Relaxed surfaces of Bi2PTe3BrI2 (Cm)

Miller indices refer to the conventional cell with roughly a = 7.3 Å, b = 12.6 Å, c = 6.8 Å, beta = 90.1°. A slab's termination, or an adsorbate's site, needn't be the most stable one. Unless it was free, the lattice is the bulk crystal's, which may come from another functional.

A (001) slab (4 Bi, 2 Br, 4 I, 2 P and 6 Te atoms), relaxed in r2SCAN+rVV10 with the first 7 atoms held:
18
Lattice="7.2533 0 0 3.6053 6.2938 0 0 0 25.2424" pbc="T T F"
P 3.648 6.221 9.741
Te 1.145 1.848 11.035
Te 4.76 4.302 11.02
Te 8.686 6.218 11.035
I 2.499 4.069 14.207
I 6.085 6.148 14.207
Br 6.102 1.986 14.427
I 2.463 4.14 7.235
I 6.042 6.214 7.235
Br 6.07 2.042 7.506
Bi 3.662 2.022 9.175
Bi 7.284 4.121 9.175
Bi 3.714 1.949 16.143
Bi 7.321 4.04 16.143
P 3.695 6.139 16.717
Te 1.201 1.767 17.987
Te 4.798 4.236 18.002
Te 8.729 6.13 17.987

A (010) slab (6 Bi, 3 Br, 6 I, 3 P and 9 Te atoms), relaxed in r2SCAN+rVV10 with the first 15 atoms held:
27
Lattice="7.2746 0 0 -0.0859 6.9771 0 0 0 35.4166" pbc="T T F"
Te 6.079 5.169 13.351
Bi 3.643 0.025 13.518
I 1.198 1.997 13.505
Bi 0.006 0.025 15.623
I 4.835 1.997 15.636
Te 2.441 5.169 15.791
Br 1.17 1.777 17.708
Te 5.768 5.184 17.708
P 3.55 6.463 17.708
Te 2.441 5.169 19.626
Bi 0.006 0.025 19.794
I 4.835 1.997 19.781
Bi 3.643 0.025 21.898
I 1.198 1.997 21.911
Te 6.079 5.169 22.066
I 5.244 1.976 7.216
Bi 4.105 0.227 9.22
Te 6.185 5.272 9.492
Br 4.81 1.833 11.262
Te 2.19 5.245 11.385
P -0.035 6.437 11.441
Te 2.19 5.245 24.032
P -0.035 6.437 23.975
Br 4.81 1.833 24.155
Te 6.185 5.272 25.924
Bi 4.105 0.227 26.197
I 5.244 1.976 28.201

A (021) slab (6 Bi, 3 Br, 6 I, 3 P and 9 Te atoms), relaxed in r2SCAN+rVV10 with the first 15 atoms held:
27
Lattice="7.2746 0 0 3.5514 9.384 0 0 0 30.8869" pbc="T T F"
I 8.559 6.076 11.896
P 7.359 2.823 12.034
Te 2.302 1.872 12.889
Bi 3.729 4.618 13.224
I 4.921 7.501 13.48
Te 6.25 3.143 14.325
Bi 7.367 6.026 14.789
Br 8.53 8.723 15.168
Te 2.613 4.775 16.14
I 1.37 0.888 16.562
P 3.722 7.019 16.7
Te 5.94 6.069 17.555
Bi 7.367 8.815 17.89
I 5.007 2.313 18.146
Te 9.888 7.34 18.991
I 5.297 1.603 7.334
Bi 4.131 1.787 9.938
Br 4.82 4.369 10.346
Te 6.323 0.612 11.458
Bi 7.406 0.744 19.467
Br 8.59 3.699 19.874
Te 6.242 8.887 20.755
P 3.769 1.743 21.356
Te 6.007 0.987 22.229
Bi 7.832 3.858 22.438
I 9.152 6.413 22.902
Te 2.628 2.146 23.553

A (10-1) slab (10 Bi, 5 Br, 10 I, 5 P and 15 Te atoms), relaxed in r2SCAN+rVV10 with the first 21 atoms held:
45
Lattice="10.1418 0 0 0 12.5507 0 0 0 29.0214" pbc="T T F"
Bi 4.85 4.19 11.984
Bi 4.85 8.361 11.984
I 1.718 4.203 12.235
I 1.718 8.348 12.235
Br 1.849 0 12.414
P 5.215 0 12.38
Te 5.301 1.918 14.082
Te 5.301 10.633 14.082
Te 5.065 6.275 14.284
Bi 2.21 2.086 14.486
Bi 2.21 10.465 14.486
I 9.22 2.072 14.737
I 9.22 10.478 14.737
P 2.575 6.275 14.882
Br 9.351 6.275 14.916
Te 2.661 4.358 16.584
Te 2.661 8.193 16.584
Te 2.425 0 16.787
Bi 9.712 4.19 16.988
Bi 9.712 8.361 16.988
P 10.077 0 17.385
I 7.999 4.161 7.29
I 7.999 8.39 7.29
Br 7.768 0 7.468
Bi 7.552 2.177 9.399
Bi 7.552 10.374 9.399
I 4.635 2.129 9.455
Br 5.345 6.275 9.471
I 4.635 10.421 9.455
P 7.65 6.275 9.93
Te 7.863 4.381 11.634
Te 7.863 8.17 11.634
Te 7.664 0 11.807
I 6.657 4.158 17.322
I 6.657 8.392 17.322
Br 6.855 0 17.675
Te 0.148 1.931 19.064
Te 0.148 10.62 19.064
Te 0.028 6.275 19.191
Bi 7.411 2.082 19.926
Bi 7.411 10.469 19.926
P 7.798 6.275 20.163
Te 8.107 4.357 21.765
Te 8.107 8.194 21.765
Te 7.671 0 21.952
